Relaxed surfaces of Ta3C2Au2 (R-3m)

Miller indices refer to the conventional cell with roughly a = 3.1 Å, c = 35.5 Å. A slab's termination, or an adsorbate's site, needn't be the most stable one. Unless it was free, the lattice is the bulk crystal's, which may come from another functional.

A (0001) slab with CO added as an adsorbate (Au8C9OTa12), relaxed in RPBE with the first 16 atoms held:
30
Lattice="6.4321 0 0 -3.216 5.5703 0 0 0 24.1443" pbc="T T F"
Au 0 0 6.212
Au 3.216 0 6.212
Au -1.608 2.785 6.212
Au 1.608 2.785 6.212
Ta 0 1.857 8.373
Ta 3.216 1.857 8.373
Ta -1.608 4.642 8.373
Ta 1.608 4.642 8.373
C 1.608 0.928 9.486
C 4.824 0.928 9.486
C 0 3.714 9.486
C 3.216 3.714 9.486
Ta 0 0 10.822
Ta 3.216 0 10.822
Ta -1.608 2.785 10.822
Ta 1.608 2.785 10.822
C 3.216 1.857 12.142
C 0 1.857 12.162
C -1.607 4.641 12.162
C 1.607 4.642 12.161
Ta 1.606 0.927 13.273
Ta 4.825 0.928 13.27
Ta 0 3.714 13.272
Ta 3.216 3.714 13.269
Au 3.215 0.007 15.407
Au 1.612 2.78 15.407
Au 4.821 2.783 15.405
Au 0.002 0.002 15.557
C 3.195 5.548 17.594
O 3.189 5.545 18.746

A (0001) slab with CO added as an adsorbate (Au8C9OTa12), relaxed in RPBE with the first 16 atoms held:
30
Lattice="6.4321 0 0 -3.216 5.5703 0 0 0 24.1443" pbc="T T F"
Au 0 0 6.212
Au 3.216 0 6.212
Au -1.608 2.785 6.212
Au 1.608 2.785 6.212
Ta 0 1.857 8.373
Ta 3.216 1.857 8.373
Ta -1.608 4.642 8.373
Ta 1.608 4.642 8.373
C 1.608 0.928 9.486
C 4.824 0.928 9.486
C 0 3.714 9.486
C 3.216 3.714 9.486
Ta 0 0 10.822
Ta 3.216 0 10.822
Ta -1.608 2.785 10.822
Ta 1.608 2.785 10.822
C 0 1.861 12.149
C 3.216 1.851 12.156
C -1.623 4.639 12.158
C 1.623 4.639 12.158
Ta 0 3.731 13.227
Ta 1.601 0.924 13.258
Ta 4.831 0.924 13.258
Ta 3.216 3.667 13.348
Au 3.216 0.133 15.387
Au 3.216 5.484 15.424
Au -1.519 2.8 15.484
Au 1.519 2.8 15.484
C 0 2.761 17.228
O 0 2.794 18.39
